Relaxed structures: Cs2ZnS2

In Cs2ZnS2, one Cs atom in 12 was replaced by Rb or Ba. All runs used one cell of 30 atoms, in which the atoms and the lattice relaxed.

Cs2ZnS2 (Ibam), relaxed in r2SCAN+D4:
{"group": "Ibam", "cell": {"a": 7.226, "b": 13.86, "c": 6.367}, "sites": [["Cs", "8j", 0.1674, 0.3512, 0], ["S", "8j", 0.1707, 0.0924, 0], ["Zn", "4a", 0, 0, 0.25]]}

Rb substituting for Cs in Cs2ZnS2 (Ibam), 1 in 12, relaxed in r2SCAN:
30
Lattice="3.6255 6.9338 -3.1891 -3.6263 6.9355 3.1918 7.251 0.002 12.7609" pbc="T T T"
Zn 3.632 6.961 -1.586
S 2.397 5.667 0.008
Cs 1.215 9.021 -0.002
Zn 3.614 6.961 1.594
S 1.191 1.368 3.199
Rb 1.312 4.962 3.185
S -2.344 5.686 3.212
S 4.839 5.653 3.178
S 2.355 8.198 3.201
Cs -1.219 9.018 3.191
Cs 2.411 11.82 3.182
Zn 3.611 6.926 4.783
Cs 2.399 2.059 6.388
Cs 6.027 4.858 6.375
S 2.372 5.632 6.361
S 4.846 8.197 6.381
Cs 1.198 8.985 6.385
Cs 4.836 11.791 6.386
Zn 3.611 6.911 7.969
Cs 4.846 2.039 9.57
Cs 8.475 4.875 9.578
S 4.85 5.63 9.564
S 2.382 8.188 9.57
S 9.642 8.205 9.563
Cs 6.03 8.972 9.564
S 6.036 12.565 9.586
Zn 3.627 6.913 11.167
Cs 6.058 4.872 12.785
S 4.858 8.209 12.753
Zn 3.644 6.93 14.362

Rb substituting for Cs in Cs2ZnS2 (Ibam), 1 in 12, relaxed in PBEsol:
30
Lattice="3.5625 6.8366 -3.157 -3.5668 6.8391 3.1575 7.1288 -0.0018 12.6286" pbc="T T T"
Zn 3.57 6.859 -1.571
S 2.339 5.57 0.004
Cs 1.208 8.88 -0.003
Zn 3.552 6.858 1.577
S 4.772 5.558 3.147
S 1.193 1.35 3.166
Rb 1.291 4.889 3.151
S -2.295 5.588 3.175
S 2.301 8.096 3.165
Cs -1.212 8.878 3.157
Cs 2.351 11.662 3.151
Zn 3.549 6.828 4.734
Cs 2.347 2.018 6.321
Cs 5.911 4.802 6.308
S 2.317 5.541 6.299
S 4.78 8.097 6.313
Cs 1.19 8.847 6.317
Cs 4.764 11.639 6.318
Zn 3.55 6.817 7.886
Cs 4.778 2.002 9.472
Cs 8.344 4.813 9.476
S 4.783 5.54 9.464
S 2.326 8.09 9.47
S 9.463 8.102 9.465
Cs 5.912 8.839 9.465
S 5.912 12.378 9.483
Zn 3.564 6.818 11.05
Cs 5.936 4.813 12.644
S 4.791 8.107 12.621
Zn 3.58 6.831 14.212

Rb substituting for Cs in Cs2ZnS2 (Ibam), 1 in 12, relaxed in r2SCAN+D4:
30
Lattice="3.6054 6.9031 -3.1774 -3.6007 6.9025 3.1814 7.205 0.0062 12.7163" pbc="T T T"
Zn 3.614 6.933 -1.579
S 2.378 5.639 0.009
Cs 1.2 8.988 -0.003
Zn 3.594 6.932 1.589
S 1.188 1.373 3.188
Rb 1.288 4.938 3.174
S 4.819 5.626 3.167
S -2.313 5.658 3.203
S 2.334 8.167 3.191
Cs -1.201 8.986 3.18
Cs 2.409 11.758 3.173
Zn 3.59 6.895 4.767
S 2.352 5.602 6.339
Cs 2.394 2.056 6.367
Cs 6.001 4.831 6.352
S 4.826 8.165 6.359
Cs 1.183 8.95 6.364
Cs 4.802 11.733 6.365
Zn 3.591 6.88 7.941
Cs 4.806 2.037 9.536
Cs 8.415 4.852 9.546
S 4.831 5.601 9.532
S 2.362 8.155 9.537
S 9.576 8.176 9.529
Cs 6.003 8.938 9.53
S 5.998 12.504 9.555
Zn 3.608 6.882 11.129
Cs 6.032 4.845 12.742
S 4.838 8.179 12.708
Zn 3.626 6.9 14.313

Ba substituting for Cs in Cs2ZnS2 (Ibam), 1 in 12, spin-polarized, relaxed in r2SCAN:
30
Lattice="3.5883 6.8701 -3.1739 -3.6347 6.9121 3.2128 7.2263 0.012 12.7768" pbc="T T T"
Zn 3.649 6.969 -1.558
Cs 1.141 8.966 -0.005
S 2.415 5.639 0.08
Zn 3.627 7.043 1.59
S 1.13 1.605 3.219
Ba 1.341 5.09 3.16
S 4.684 5.59 3.207
S 2.293 8.159 3.239
Cs -1.209 9.004 3.17
S -2.219 5.683 3.269
Cs 2.312 11.726 3.275
Zn 3.58 6.927 4.84
S 2.269 5.573 6.318
Cs 2.453 2.057 6.441
Cs 5.983 4.789 6.398
S 4.794 8.129 6.427
Cs 1.086 8.902 6.42
Cs 4.73 11.686 6.437
Zn 3.537 6.842 7.988
Cs 4.835 1.973 9.591
Cs 8.437 4.826 9.629
S 4.764 5.536 9.561
S 2.326 8.108 9.595
S 9.62 8.116 9.569
Cs 6 8.869 9.584
S 6 12.422 9.662
Zn 3.586 6.834 11.192
Cs 6.047 4.83 12.789
S 4.82 8.145 12.751
Zn 3.666 6.873 14.399

Ba substituting for Cs in Cs2ZnS2 (Ibam), 1 in 12, spin-polarized, relaxed in PBEsol (doubtful):
30
Lattice="3.5455 6.7806 -3.1367 -3.56 6.8088 3.1818 7.1047 0.0342 12.6358" pbc="T T T"
Zn 3.607 6.859 -1.529
Cs 1.146 8.826 -0.007
S 2.358 5.546 0.1
Zn 3.579 6.949 1.576
Ba 1.314 5.033 3.135
Cs -1.191 8.861 3.139
S 1.135 1.58 3.18
S 4.645 5.52 3.169
S -2.136 5.581 3.238
S 2.238 8.057 3.201
Cs 2.298 11.572 3.246
Zn 3.538 6.846 4.783
S 2.232 5.502 6.247
Cs 5.89 4.753 6.328
Cs 2.407 2.04 6.364
S 4.753 8.051 6.351
Cs 1.105 8.794 6.357
Cs 4.7 11.557 6.372
Zn 3.493 6.766 7.894
Cs 4.772 1.961 9.49
Cs 8.32 4.797 9.531
S 4.719 5.467 9.455
S 2.287 8.024 9.495
S 9.455 8.033 9.469
Cs 5.901 8.75 9.48
S 5.918 12.253 9.563
Zn 3.541 6.754 11.072
Cs 5.942 4.776 12.647
S 4.769 8.06 12.618
Zn 3.622 6.787 14.25

Ba substituting for Cs in Cs2ZnS2 (Ibam), 1 in 12, spin-polarized, relaxed in r2SCAN+D4:
30
Lattice="3.5544 6.8309 -3.1614 -3.6069 6.8787 3.2059 7.1678 0.0139 12.7417" pbc="T T T"
Zn 3.623 6.944 -1.552
Cs 1.122 8.934 -0.003
S 2.397 5.612 0.07
Zn 3.593 7.009 1.591
S 1.112 1.633 3.213
Ba 1.299 5.06 3.16
S 4.632 5.538 3.205
S 2.265 8.127 3.237
Cs -1.198 8.983 3.163
S -2.179 5.657 3.26
Cs 2.292 11.665 3.28
Zn 3.541 6.883 4.834
S 2.241 5.526 6.312
Cs 2.431 2.043 6.425
Cs 5.937 4.75 6.383
S 4.757 8.086 6.414
Cs 1.055 8.844 6.406
Cs 4.665 11.618 6.429
Zn 3.506 6.799 7.971
S 4.736 5.499 9.54
S 9.538 8.082 9.538
Cs 4.786 1.965 9.558
Cs 8.361 4.797 9.602
S 2.3 8.067 9.572
Cs 5.964 8.824 9.555
S 5.943 12.349 9.644
Zn 3.558 6.797 11.163
S 4.792 8.11 12.713
Cs 6.018 4.807 12.754
Zn 3.643 6.843 14.358
